Relaxed structures from a DFT study of an adatom of Bi on free-standing monolayer 1T-PtSe2

They can include metastable forms and reference structures, such as a clean host or a free molecule. Learned potentials proposed many of the starting structures, and made any amorphous part.

A slab (BiPt25Se50, charge +2, net moment 1 μB), relaxed in r2SCAN+rVV10:
76
Lattice="18.4222 0 0 -9.2111 15.9541 0 0 0 19" pbc="T T F"
Se 9.213 7.414 7.345
Se 9.213 1.047 7.417
Se 7.337 4.217 7.403
Se 11.089 4.217 7.403
Se 5.51 7.428 7.382
Se 12.916 7.428 7.382
Se 0.001 10.644 7.447
Se 7.36 10.645 7.395
Se 11.065 10.646 7.395
Se -3.676 10.654 7.423
Se 3.679 10.653 7.423
Se 9.213 13.695 7.386
Se -1.852 13.828 7.444
Se 1.855 13.828 7.443
Se 5.469 1.051 7.495
Se 12.956 1.051 7.495
Se 3.601 4.19 7.529
Se 14.825 4.19 7.529
Se -1.816 7.441 7.472
Se 1.819 7.441 7.472
Se -5.552 13.865 7.492
Se 5.555 13.864 7.492
Se 0.001 4.243 7.641
Se 1.748 1.085 7.698
Se 16.677 1.085 7.697
Pt 9.213 3.184 8.723
Pt 7.367 6.365 8.696
Pt 11.058 6.365 8.696
Pt 9.213 9.534 8.678
Pt 5.533 9.56 8.712
Pt 12.892 9.56 8.712
Pt 7.37 0.004 8.763
Pt 11.055 0.004 8.763
Pt 5.523 3.188 8.798
Pt 12.903 3.188 8.798
Pt -3.685 6.388 8.765
Pt 3.688 6.388 8.765
Pt -1.844 9.588 8.768
Pt 1.847 9.588 8.768
Pt 7.389 12.703 8.771
Pt 11.036 12.703 8.772
Pt -3.689 12.769 8.776
Pt 0.001 12.772 8.765
Pt 3.691 12.769 8.776
Pt 3.688 0.028 8.879
Pt 14.737 0.028 8.879
Pt 0.001 6.42 8.862
Pt 9.212 15.78 8.894
Pt -1.835 3.231 9.008
Pt 1.838 3.231 9.008
Se 9.213 5.318 10.026
Se 7.386 8.483 10.015
Se 11.039 8.483 10.015
Se 7.391 2.141 10.082
Se 11.034 2.141 10.082
Se 5.553 5.336 10.075
Se 12.873 5.336 10.075
Se -3.712 8.52 10.062
Se 3.715 8.52 10.062
Se 0.001 8.569 10.123
Se 9.212 11.605 10.08
Se -5.526 11.66 10.088
Se -1.846 11.713 10.088
Se 1.849 11.713 10.088
Se 5.529 11.66 10.088
Se -3.65 14.888 10.125
Se 0.001 14.908 10.077
Se 3.653 14.888 10.125
Se 3.74 2.14 10.236
Se 14.686 2.14 10.236
Se -1.89 5.427 10.203
Se 1.893 5.427 10.203
Se -7.231 14.777 10.278
Se 7.234 14.777 10.277
Se 0.002 2.805 10.712
Bi 0.001 0.27 11.655

A slab (BiPt25Se50, charge +2, net moment 1 μB), relaxed in r2SCAN+rVV10:
76
Lattice="18.4222 0 0 -9.2111 15.9541 0 0 0 19" pbc="T T F"
Se 9.21 1.045 7.107
Se 12.912 1.046 7.131
Se 7.367 4.254 7.074
Se 11.076 4.253 7.073
Se 5.51 7.454 7.107
Se 9.221 7.466 7.073
Se 12.92 7.46 7.108
Se 3.673 10.639 7.147
Se 7.362 10.659 7.131
Se 1.839 13.815 7.147
Se 5.512 1.044 7.156
Se 1.879 1.085 7.171
Se 16.589 1.065 7.184
Se 0.001 4.231 7.227
Se 14.79 4.232 7.172
Se 3.66 4.252 7.156
Se -1.82 7.442 7.165
Se 1.825 7.439 7.17
Se -0.004 10.634 7.169
Se -3.676 10.658 7.165
Se 11.06 10.693 7.172
Se -5.547 13.84 7.228
Se -1.856 13.816 7.17
Se 5.533 13.831 7.163
Se 9.217 13.833 7.184
Pt 5.556 3.208 8.437
Pt 9.221 3.196 8.401
Pt 12.89 3.195 8.434
Pt 7.378 6.388 8.401
Pt 11.058 6.385 8.401
Pt 9.212 9.566 8.435
Pt 0.004 0.002 8.478
Pt 3.722 0.04 8.536
Pt 7.379 0.006 8.465
Pt 11.053 0 8.451
Pt 14.727 0.003 8.492
Pt 1.895 3.204 8.536
Pt 0.001 6.382 8.52
Pt 3.694 6.388 8.465
Pt 14.736 6.38 8.458
Pt -1.842 9.573 8.49
Pt 1.841 9.573 8.486
Pt 5.526 9.573 8.451
Pt 12.893 9.572 8.458
Pt -3.684 12.765 8.52
Pt -0.001 12.763 8.486
Pt 3.681 12.762 8.477
Pt 7.366 12.753 8.492
Pt 16.54 3.192 8.554
Pt 11.034 12.729 8.554
Se 11.048 2.147 9.746
Se 9.221 5.324 9.717
Se 7.383 8.495 9.745
Se 14.684 2.127 9.828
Se 3.754 2.168 9.835
Se 7.398 2.157 9.756
Se -1.868 5.334 9.842
Se 1.872 5.34 9.843
Se 5.566 5.33 9.756
Se 12.87 5.321 9.76
Se -3.706 8.497 9.783
Se -0.001 8.514 9.822
Se 3.702 8.507 9.789
Se 11.043 8.486 9.76
Se -5.526 11.67 9.843
Se -1.838 11.696 9.823
Se 1.846 11.702 9.806
Se 5.524 11.687 9.798
Se 9.183 11.654 9.828
Se -3.651 14.906 9.843
Se 0.007 14.908 9.789
Se 3.672 14.895 9.798
Se 7.372 14.892 9.823
Se 0.057 2.116 9.87
Se -7.35 14.946 9.871
Bi 0.723 0.418 11.927

A slab (BiPt25Se50, net moment 1 μB), relaxed in r2SCAN+rVV10:
76
Lattice="18.4222 0 0 -9.2111 15.9541 0 0 0 19" pbc="T T F"
Se 7.362 10.593 7.34
Se 11.058 10.593 7.339
Se 5.538 7.416 7.375
Se 9.21 7.385 7.37
Se 12.882 7.416 7.374
Se -3.685 10.665 7.404
Se -0.001 10.673 7.429
Se 3.683 10.665 7.404
Se 9.21 13.749 7.374
Se 9.21 1.061 7.494
Se 7.339 4.202 7.477
Se 11.081 4.203 7.476
Se -1.83 7.456 7.458
Se 1.828 7.456 7.458
Se -5.54 13.894 7.507
Se -1.85 13.861 7.469
Se 1.849 13.861 7.469
Se 5.538 13.893 7.508
Se 5.458 1.064 7.576
Se 12.963 1.064 7.576
Se 3.628 4.188 7.564
Se 14.793 4.188 7.563
Se -0.001 4.281 7.669
Se 1.708 1.103 7.862
Se 16.713 1.103 7.862
Pt 7.368 6.365 8.734
Pt 11.053 6.365 8.734
Pt 9.21 9.531 8.665
Pt -1.849 9.608 8.748
Pt 1.847 9.608 8.748
Pt 5.529 9.558 8.693
Pt 12.891 9.558 8.692
Pt 7.363 12.697 8.732
Pt 11.058 12.697 8.732
Pt 7.361 0.008 8.828
Pt 11.059 0.008 8.827
Pt 9.21 3.183 8.808
Pt -3.697 6.41 8.763
Pt 3.696 6.409 8.764
Pt -3.691 12.775 8.776
Pt -0.001 12.785 8.776
Pt 3.689 12.775 8.776
Pt 5.511 3.19 8.874
Pt 12.909 3.19 8.873
Pt -0.001 6.463 8.861
Pt 3.665 0.006 8.957
Pt 14.756 0.006 8.957
Pt -1.838 3.298 9.064
Pt 1.836 3.298 9.064
Pt 9.21 15.742 9.084
Se 7.373 8.503 10.014
Se 11.047 8.503 10.014
Se 9.21 11.618 10.012
Se 9.21 5.333 10.087
Se 5.533 5.366 10.113
Se 12.888 5.366 10.113
Se -3.706 8.544 10.052
Se 3.704 8.544 10.052
Se -0.001 8.613 10.11
Se -5.524 11.645 10.059
Se 5.523 11.645 10.059
Se -1.848 11.712 10.085
Se 1.846 11.712 10.085
Se -0.001 14.894 10.126
Se 7.38 2.136 10.162
Se 11.041 2.136 10.162
Se -1.897 5.519 10.221
Se 1.896 5.52 10.222
Se -3.654 14.86 10.167
Se 3.653 14.86 10.167
Se 3.707 2.15 10.304
Se 14.714 2.15 10.304
Se -7.271 14.675 10.259
Se 7.27 14.675 10.259
Se -0.001 3.079 10.76
Bi 0.001 0.604 11.661

A slab (BiPt25Se50, net moment 3 μB), relaxed in r2SCAN+rVV10:
76
Lattice="18.4222 0 0 -9.2111 15.9541 0 0 0 19" pbc="T T F"
Se 5.548 1.077 7.01
Se 9.21 1.062 7.013
Se 12.871 1.078 7.008
Se 3.676 4.253 7.038
Se 7.366 4.256 7.013
Se 11.054 4.256 7.012
Se 14.745 4.253 7.037
Se -1.841 7.447 7.042
Se 1.84 7.447 7.042
Se 9.21 7.42 7.009
Se 5.524 7.454 7.038
Se 12.897 7.453 7.037
Se -3.689 10.639 7.05
Se -0.001 10.635 7.042
Se 3.688 10.639 7.05
Se -1.848 13.822 7.037
Se 1.847 13.822 7.037
Se 1.839 1.052 7.069
Se 16.581 1.052 7.069
Se -0.001 4.25 7.05
Se 7.377 10.645 7.068
Se 11.043 10.645 7.068
Se -5.539 13.832 7.068
Se 5.538 13.832 7.069
Se 9.21 13.828 7.073
Pt 7.371 0.003 8.348
Pt 11.05 0.003 8.347
Pt 5.529 3.193 8.348
Pt 9.21 3.192 8.336
Pt 12.891 3.193 8.347
Pt 7.369 6.379 8.348
Pt 11.052 6.379 8.348
Pt 0 0.003 8.399
Pt 3.705 0.013 8.371
Pt 14.715 0.014 8.371
Pt 1.843 3.191 8.376
Pt 16.577 3.191 8.376
Pt -3.685 6.382 8.361
Pt -0.001 6.382 8.368
Pt 3.684 6.382 8.362
Pt 9.21 9.548 8.371
Pt -1.843 9.573 8.368
Pt 1.842 9.573 8.368
Pt 5.527 9.572 8.376
Pt 12.894 9.572 8.375
Pt -7.368 12.763 8.399
Pt -3.685 12.766 8.375
Pt -0.001 12.764 8.361
Pt 3.683 12.766 8.376
Pt 7.366 12.763 8.399
Se -0.001 2.135 9.71
Se 3.7 2.136 9.69
Se 7.374 2.131 9.667
Se 11.047 2.131 9.666
Se 14.72 2.137 9.69
Se -1.846 5.322 9.691
Se 1.845 5.321 9.692
Se 5.53 5.316 9.678
Se 9.21 5.312 9.667
Se 12.89 5.316 9.677
Se -3.684 8.505 9.691
Se -0.001 8.51 9.692
Se 3.683 8.506 9.692
Se 7.369 8.491 9.69
Se 11.052 8.491 9.69
Se -5.521 11.696 9.709
Se -1.839 11.702 9.691
Se 1.837 11.702 9.691
Se 5.519 11.697 9.71
Se 9.211 11.721 9.75
Se -7.387 14.88 9.749
Se -3.67 14.901 9.69
Se -0.001 14.897 9.677
Se 3.668 14.901 9.69
Se 7.388 14.879 9.752
Bi 9.203 13.831 11.992

A slab (BiPt25Se50, net moment 1 μB), relaxed in r2SCAN+rVV10:
76
Lattice="18.4222 0 0 -9.2111 15.9541 0 0 0 19" pbc="T T F"
Se 3.709 4.234 7.385
Se 7.369 4.211 7.389
Se 11.029 4.234 7.384
Se -0.015 4.253 7.45
Se 14.754 4.253 7.449
Se 5.538 7.427 7.365
Se 9.201 7.427 7.365
Se -1.842 7.48 7.432
Se 1.845 7.475 7.412
Se 12.894 7.475 7.412
Se 1.861 1.035 7.515
Se 5.514 1.007 7.5
Se 9.224 1.007 7.499
Se 12.877 1.035 7.514
Se -3.692 10.669 7.496
Se 0.008 10.669 7.495
Se -1.842 13.822 7.532
Se 3.697 10.704 7.556
Se 7.369 10.72 7.569
Se 11.042 10.704 7.557
Se -5.603 13.817 7.615
Se 1.92 13.816 7.615
Se 16.581 1.045 7.7
Se 5.682 13.836 7.969
Se 9.057 13.837 7.97
Pt 1.868 3.214 8.75
Pt 5.531 3.176 8.748
Pt 9.207 3.176 8.748
Pt 12.87 3.214 8.749
Pt -3.689 6.406 8.745
Pt 0.006 6.407 8.745
Pt 3.693 6.372 8.703
Pt 7.369 6.352 8.699
Pt 11.046 6.372 8.703
Pt 5.513 9.52 8.791
Pt 9.225 9.52 8.791
Pt -5.526 9.575 8.802
Pt -1.842 9.587 8.794
Pt 1.843 9.575 8.802
Pt -1.842 15.942 8.845
Pt -1.842 3.258 8.854
Pt -3.692 12.765 8.861
Pt 0.009 12.765 8.861
Pt -5.549 15.952 8.891
Pt 1.865 15.952 8.89
Pt 3.704 12.747 9.022
Pt 11.035 12.747 9.023
Pt -0.003 0.088 9.079
Pt 14.741 0.088 9.077
Pt 7.37 12.553 9.307
Se 5.529 5.314 10.034
Se 9.21 5.314 10.034
Se 7.369 2.149 10.108
Se 3.691 2.178 10.118
Se 11.047 2.178 10.118
Se 1.863 5.346 10.051
Se 12.876 5.346 10.051
Se -1.842 5.409 10.101
Se 3.677 8.443 10.08
Se 7.369 8.428 10.066
Se 11.062 8.442 10.08
Se -3.684 8.501 10.097
Se 0 8.501 10.097
Se 0.064 2.327 10.22
Se 14.674 2.327 10.219
Se -5.482 11.651 10.209
Se -1.842 11.691 10.154
Se 1.798 11.651 10.208
Se -3.681 14.894 10.196
Se -0.003 14.894 10.196
Se 5.407 11.446 10.349
Se 9.331 11.445 10.348
Se -7.344 14.922 10.333
Se 3.661 14.922 10.332
Bi 16.579 0.029 11.156
Se 7.372 13.479 11.635

A slab (BiPt25Se50, net moment 1 μB), relaxed in r2SCAN+rVV10:
76
Lattice="18.4222 0 0 -9.2111 15.9541 0 0 0 19" pbc="T T F"
Se 5.552 1.08 7.021
Se 9.211 1.064 7.033
Se 12.844 1.094 7.028
Se 7.367 4.256 7.027
Se 11.054 4.255 7.032
Se 9.21 7.417 7.022
Se 16.578 1.046 7.114
Se 1.838 1.053 7.085
Se -0.005 4.249 7.079
Se 3.675 4.254 7.055
Se 14.747 4.251 7.07
Se -1.84 7.446 7.072
Se 1.837 7.448 7.067
Se 5.522 7.455 7.055
Se 12.9 7.454 7.063
Se -3.685 10.637 7.079
Se 0 10.634 7.073
Se 3.687 10.644 7.079
Se 7.376 10.645 7.085
Se 11.052 10.651 7.095
Se -5.541 13.82 7.096
Se -1.848 13.819 7.063
Se 1.85 13.821 7.07
Se 5.541 13.837 7.115
Se 9.224 13.819 7.105
Pt 0.02 0.003 8.429
Pt 3.707 0.01 8.382
Pt 7.368 0.002 8.369
Pt 11.045 0.006 8.375
Pt 14.695 0.025 8.419
Pt 1.846 3.19 8.396
Pt 5.53 3.194 8.364
Pt 9.208 3.193 8.355
Pt 12.886 3.195 8.375
Pt 16.577 3.19 8.413
Pt -3.685 6.381 8.39
Pt 0 6.381 8.396
Pt 3.684 6.382 8.381
Pt 7.368 6.378 8.364
Pt 11.051 6.382 8.369
Pt 9.214 9.548 8.382
Pt -5.525 9.571 8.404
Pt -1.841 9.572 8.399
Pt 1.843 9.573 8.396
Pt 5.529 9.57 8.396
Pt 7.377 12.744 8.43
Pt -7.364 12.76 8.443
Pt -3.683 12.763 8.404
Pt 0 12.764 8.391
Pt 3.683 12.767 8.413
Se 0.007 2.136 9.739
Se 3.705 2.133 9.704
Se 7.371 2.132 9.683
Se 11.039 2.136 9.693
Se 14.712 2.143 9.726
Se -1.845 5.324 9.723
Se 1.848 5.318 9.714
Se 5.531 5.316 9.696
Se 9.208 5.314 9.683
Se 12.887 5.317 9.703
Se -3.684 8.503 9.721
Se 0.002 8.507 9.721
Se 3.687 8.503 9.714
Se 7.374 8.489 9.705
Se 11.048 8.494 9.709
Se -5.513 11.692 9.745
Se -1.837 11.702 9.721
Se 1.836 11.7 9.724
Se 5.522 11.689 9.74
Se -3.674 14.903 9.71
Se -0.003 14.898 9.704
Se 3.657 14.906 9.726
Se 9.213 11.687 9.771
Se 7.456 14.84 9.791
Se -7.357 14.895 9.771
Bi 8.805 14.079 11.979

A slab (BiPt25Se50, charge +1), relaxed in r2SCAN+rVV10:
76
Lattice="18.4222 0 0 -9.2111 15.9541 0 0 0 19" pbc="T T F"
Se 9.218 7.382 7.435
Se 7.359 10.604 7.443
Se 9.213 13.646 7.398
Se 9.213 1.048 7.536
Se 7.339 4.196 7.524
Se 11.096 4.197 7.531
Se 1.823 7.444 7.55
Se 5.527 7.411 7.454
Se 12.902 7.417 7.467
Se 11.064 10.627 7.464
Se -3.685 10.659 7.502
Se -0.002 10.654 7.519
Se 3.681 10.651 7.49
Se -1.856 13.84 7.538
Se 1.852 13.84 7.532
Se 5.456 1.052 7.623
Se 12.969 1.056 7.619
Se 3.611 4.18 7.634
Se 14.822 4.179 7.645
Se -1.822 7.445 7.555
Se -5.557 13.875 7.594
Se 5.551 13.867 7.572
Se 0.004 4.265 7.753
Se 1.718 1.093 7.888
Se 16.717 1.091 7.886
Pt 9.212 9.517 8.745
Pt 9.216 3.175 8.849
Pt 3.693 6.394 8.846
Pt 7.37 6.353 8.793
Pt 11.06 6.354 8.801
Pt 5.53 9.548 8.778
Pt -1.848 9.597 8.844
Pt 1.847 9.595 8.838
Pt 12.89 9.557 8.791
Pt 7.371 12.669 8.823
Pt 11.039 12.683 8.841
Pt 0 12.776 8.849
Pt 7.366 0.002 8.877
Pt 11.062 0 8.874
Pt 5.517 3.183 8.923
Pt 12.915 3.181 8.93
Pt -3.688 6.395 8.855
Pt -3.693 12.771 8.864
Pt 3.691 12.765 8.85
Pt 3.672 0.018 9.014
Pt 14.757 0.009 8.996
Pt 0.002 6.444 8.954
Pt 9.211 15.676 9.01
Pt -1.821 3.263 9.143
Pt 1.836 3.269 9.138
Se 9.214 5.317 10.14
Se -3.71 8.53 10.145
Se 3.71 8.527 10.137
Se 7.382 8.482 10.088
Se 11.041 8.484 10.098
Se 9.203 11.591 10.123
Se 7.39 2.132 10.205
Se 11.04 2.129 10.207
Se 5.545 5.347 10.175
Se 12.884 5.344 10.186
Se 0.001 8.597 10.203
Se -5.522 11.649 10.173
Se 5.516 11.638 10.155
Se -1.846 11.713 10.169
Se 1.848 11.711 10.163
Se -3.648 14.873 10.232
Se 0.003 14.897 10.179
Se 3.658 14.867 10.219
Se -1.89 5.481 10.311
Se 1.898 5.486 10.307
Se 7.234 14.692 10.344
Se 3.727 2.143 10.364
Se 14.709 2.127 10.363
Se -7.215 14.722 10.395
Se 0.016 2.991 10.842
Bi 0.008 0.4 11.602

A slab (BiPt25Se50, charge +1, net moment 2 μB), relaxed in r2SCAN+rVV10:
76
Lattice="18.4222 0 0 -9.2111 15.9541 0 0 0 19" pbc="T T F"
Se 11.053 4.255 6.844
Se 1.842 1.074 6.886
Se 5.517 1.059 6.884
Se 9.205 1.058 6.858
Se 12.9 1.058 6.858
Se 16.589 1.059 6.884
Se 0.008 4.256 6.884
Se 3.676 4.256 6.884
Se 7.36 4.253 6.858
Se 14.746 4.253 6.858
Se 1.842 7.448 6.888
Se -1.835 7.45 6.875
Se 5.518 7.45 6.875
Se 9.208 7.453 6.858
Se 12.898 7.453 6.858
Se -3.68 10.643 6.884
Se 0.002 10.636 6.888
Se 3.682 10.636 6.888
Se 7.364 10.643 6.884
Se 11.053 10.648 6.884
Se -5.519 13.822 6.887
Se -1.846 13.82 6.884
Se 1.842 13.818 6.875
Se 5.529 13.82 6.884
Se 9.203 13.822 6.887
Pt 3.712 0.017 8.217
Pt 7.376 0.004 8.197
Pt 11.053 0.001 8.186
Pt 14.73 0.004 8.196
Pt 18.394 0.017 8.217
Pt 1.842 3.197 8.22
Pt 5.533 3.196 8.197
Pt 9.213 3.193 8.175
Pt 12.893 3.193 8.175
Pt 16.573 3.196 8.196
Pt -3.685 6.382 8.185
Pt -0.001 6.384 8.208
Pt 3.685 6.384 8.208
Pt 7.369 6.382 8.186
Pt 11.053 6.38 8.174
Pt -1.841 9.572 8.208
Pt 1.842 9.573 8.214
Pt 5.525 9.572 8.208
Pt 9.21 9.565 8.196
Pt 12.896 9.565 8.196
Pt 11.053 12.731 8.218
Pt -3.68 12.761 8.22
Pt 0.001 12.763 8.208
Pt 3.683 12.763 8.208
Pt 7.364 12.761 8.22
Se -0.012 2.138 9.542
Se 3.696 2.138 9.542
Se 7.382 2.135 9.517
Se 11.053 2.134 9.501
Se 14.724 2.135 9.517
Se -1.853 5.317 9.519
Se 1.842 5.323 9.539
Se 5.537 5.317 9.519
Se 9.216 5.315 9.501
Se 12.89 5.315 9.501
Se -3.691 8.501 9.519
Se -0.004 8.508 9.535
Se 3.687 8.508 9.535
Se 7.375 8.501 9.519
Se 11.053 8.494 9.516
Se -5.524 11.684 9.542
Se -1.839 11.698 9.539
Se 1.842 11.704 9.535
Se 5.523 11.698 9.539
Se 9.207 11.684 9.542
Se -7.369 14.891 9.472
Se -3.67 14.896 9.542
Se 0.004 14.901 9.519
Se 3.68 14.901 9.519
Se 7.353 14.896 9.542
Bi -7.366 14.908 12.156

A slab (BiPt25Se50, charge +1), relaxed in r2SCAN+rVV10:
76
Lattice="18.4222 0 0 -9.2111 15.9541 0 0 0 19" pbc="T T F"
Se 9.191 1.067 7.121
Se 12.88 1.073 7.105
Se 7.356 4.263 7.149
Se 11.041 4.271 7.121
Se 14.749 4.259 7.141
Se 1.845 13.816 7.141
Se 1.845 1.045 7.231
Se 5.505 1.052 7.188
Se 16.583 1.061 7.172
Se 0.016 4.247 7.188
Se 3.674 4.25 7.188
Se -1.83 7.443 7.167
Se 1.85 7.442 7.186
Se 5.526 7.458 7.188
Se 9.211 7.471 7.188
Se 12.902 7.451 7.154
Se -3.684 10.637 7.175
Se 0.008 10.627 7.167
Se 3.7 10.627 7.188
Se 7.387 10.644 7.231
Se 11.056 10.657 7.212
Se -5.543 13.816 7.212
Se -1.843 13.82 7.154
Se 5.531 13.826 7.172
Se 9.188 13.841 7.203
Pt 11.045 0.004 8.444
Pt 12.889 3.197 8.444
Pt 7.377 0.001 8.474
Pt 14.706 0.019 8.457
Pt 18.383 0.015 8.542
Pt 1.845 3.189 8.532
Pt 5.531 3.188 8.493
Pt 9.21 3.192 8.453
Pt 16.574 3.194 8.489
Pt -3.681 6.381 8.479
Pt 0.004 6.38 8.504
Pt 3.688 6.38 8.511
Pt 7.374 6.38 8.493
Pt 11.057 6.375 8.475
Pt -5.518 9.565 8.504
Pt -1.835 9.569 8.493
Pt 1.847 9.571 8.504
Pt 5.53 9.572 8.532
Pt -7.37 12.765 8.528
Pt -3.673 12.76 8.504
Pt 0.003 12.761 8.479
Pt 3.679 12.768 8.489
Pt 7.337 12.791 8.542
Pt 9.233 9.545 8.555
Pt -5.491 15.95 8.555
Se 7.389 2.128 9.802
Se 11.05 2.13 9.765
Se 14.708 2.136 9.786
Se -1.851 5.316 9.814
Se 1.845 5.321 9.84
Se 5.543 5.309 9.817
Se 9.221 5.302 9.803
Se 12.891 5.309 9.786
Se -3.677 8.499 9.815
Se 0 8.51 9.823
Se 3.684 8.506 9.84
Se 11.081 8.478 9.842
Se -5.511 11.691 9.845
Se -1.829 11.699 9.815
Se 1.84 11.71 9.813
Se -3.643 14.884 9.841
Se 0.006 14.9 9.786
Se 3.663 14.913 9.786
Se 7.315 14.922 9.848
Se -0.022 2.145 9.852
Se 3.707 2.134 9.853
Se 7.375 8.487 9.853
Se 5.501 11.711 9.852
Se 9.173 11.743 9.89
Se -7.426 14.903 9.891
Bi 10.13 13.296 11.895

A slab (BiPt25Se50, charge +1), relaxed in r2SCAN+rVV10:
76
Lattice="18.4222 0 0 -9.2111 15.9541 0 0 0 19" pbc="T T F"
Se 3.705 4.224 7.4
Se 7.37 4.204 7.407
Se 11.035 4.223 7.401
Se -0.011 4.269 7.435
Se 14.75 4.269 7.436
Se 5.541 7.427 7.38
Se 9.2 7.427 7.381
Se -1.841 7.491 7.441
Se 1.847 7.48 7.419
Se 12.892 7.48 7.42
Se 5.504 0.995 7.522
Se 9.236 0.996 7.523
Se -3.692 10.674 7.51
Se 0.01 10.674 7.51
Se -1.841 13.821 7.548
Se 1.805 1.013 7.555
Se 12.935 1.013 7.556
Se 16.581 1.094 7.608
Se 3.699 10.698 7.557
Se 7.37 10.716 7.574
Se 11.04 10.698 7.557
Se -5.609 13.816 7.616
Se 1.927 13.816 7.616
Se 5.689 13.832 7.918
Se 9.05 13.833 7.918
Pt 1.86 3.207 8.747
Pt 12.88 3.206 8.748
Pt 7.37 6.347 8.716
Pt -3.69 6.414 8.749
Pt 0.008 6.414 8.748
Pt 3.694 6.367 8.711
Pt 11.047 6.367 8.711
Pt 5.528 3.168 8.766
Pt 9.212 3.168 8.766
Pt -1.841 3.275 8.827
Pt 5.516 9.516 8.8
Pt 9.224 9.516 8.801
Pt -5.53 9.578 8.812
Pt -1.841 9.594 8.808
Pt 1.847 9.578 8.812
Pt -3.698 12.769 8.873
Pt 0.016 12.769 8.873
Pt -5.579 15.95 8.9
Pt -1.841 15.939 8.865
Pt 1.897 15.95 8.9
Pt 14.811 0.091 9.027
Pt 18.352 0.091 9.028
Pt 3.719 12.745 9.008
Pt 11.021 12.745 9.008
Pt 7.37 12.572 9.287
Se 1.86 5.336 10.05
Se 5.528 5.308 10.049
Se 9.212 5.308 10.049
Se 7.37 2.148 10.126
Se 3.676 2.175 10.131
Se 11.064 2.175 10.132
Se 12.88 5.336 10.05
Se -1.841 5.409 10.1
Se 3.681 8.439 10.087
Se 7.37 8.424 10.081
Se 11.059 8.439 10.088
Se -3.686 8.504 10.108
Se 0.004 8.504 10.107
Se 0.032 2.321 10.213
Se 14.709 2.32 10.213
Se -5.501 11.661 10.212
Se -1.841 11.701 10.166
Se 1.819 11.661 10.212
Se -3.699 14.903 10.202
Se 0.017 14.903 10.202
Se 5.424 11.454 10.341
Se 9.316 11.455 10.341
Se -7.406 14.922 10.322
Se 3.724 14.922 10.322
Bi 16.582 0.084 11.251
Se 7.367 13.528 11.62

A slab (BiPt25Se50, charge +2, net moment 1 μB), relaxed in HSE06:
76
Lattice="18.4601 0 0 -9.23 15.9869 0 0 0 19" pbc="T T F"
Se 9.227 1.045 7.126
Se 7.382 4.262 7.091
Se 11.096 4.261 7.091
Se 5.518 7.469 7.126
Se 9.238 7.479 7.091
Se 12.946 7.474 7.131
Se 5.521 1.044 7.176
Se 12.936 1.047 7.151
Se 1.883 1.087 7.19
Se 16.621 1.067 7.204
Se 14.823 4.238 7.198
Se 3.665 4.26 7.176
Se -1.826 7.457 7.192
Se 1.825 7.453 7.194
Se -3.685 10.678 7.192
Se -0.007 10.654 7.195
Se 3.677 10.659 7.169
Se 7.375 10.679 7.151
Se 11.082 10.718 7.198
Se -1.863 13.841 7.194
Se 1.839 13.841 7.169
Se 5.542 13.857 7.183
Se 9.235 13.86 7.204
Se 0 4.238 7.254
Se -5.56 13.868 7.254
Pt 5.568 3.215 8.432
Pt 9.239 3.201 8.396
Pt 12.912 3.2 8.433
Pt 7.392 6.4 8.396
Pt 11.078 6.396 8.399
Pt 5.535 9.591 8.449
Pt 9.227 9.583 8.433
Pt 1.843 15.985 8.449
Pt 0.003 0.002 8.479
Pt 3.728 0.041 8.537
Pt 7.394 0.004 8.464
Pt 14.755 0.001 8.49
Pt 1.9 3.208 8.537
Pt -0.001 6.393 8.524
Pt 3.701 6.401 8.464
Pt 14.763 6.393 8.462
Pt -1.848 9.591 8.495
Pt 1.843 9.591 8.488
Pt 12.918 9.589 8.462
Pt -3.694 12.79 8.524
Pt -0.003 12.787 8.488
Pt 3.686 12.786 8.476
Pt 7.378 12.777 8.49
Pt 16.574 3.196 8.558
Pt 11.055 12.756 8.558
Se 7.413 2.161 9.73
Se 11.067 2.151 9.721
Se 5.578 5.339 9.73
Se 9.237 5.333 9.692
Se 12.892 5.33 9.738
Se 7.396 8.509 9.721
Se 11.062 8.5 9.738
Se 14.71 2.13 9.802
Se 3.766 2.174 9.809
Se -1.875 5.341 9.822
Se 1.877 5.349 9.821
Se -3.717 8.512 9.764
Se -0.003 8.531 9.804
Se 3.709 8.522 9.767
Se -5.542 11.692 9.822
Se -1.844 11.72 9.804
Se 1.848 11.725 9.786
Se 5.534 11.709 9.775
Se 9.2 11.674 9.802
Se -3.66 14.938 9.821
Se 0.005 14.938 9.767
Se 3.677 14.925 9.775
Se 7.385 14.922 9.798
Se 0.061 2.11 9.851
Se -7.372 14.986 9.853
Bi 0.718 0.416 11.909
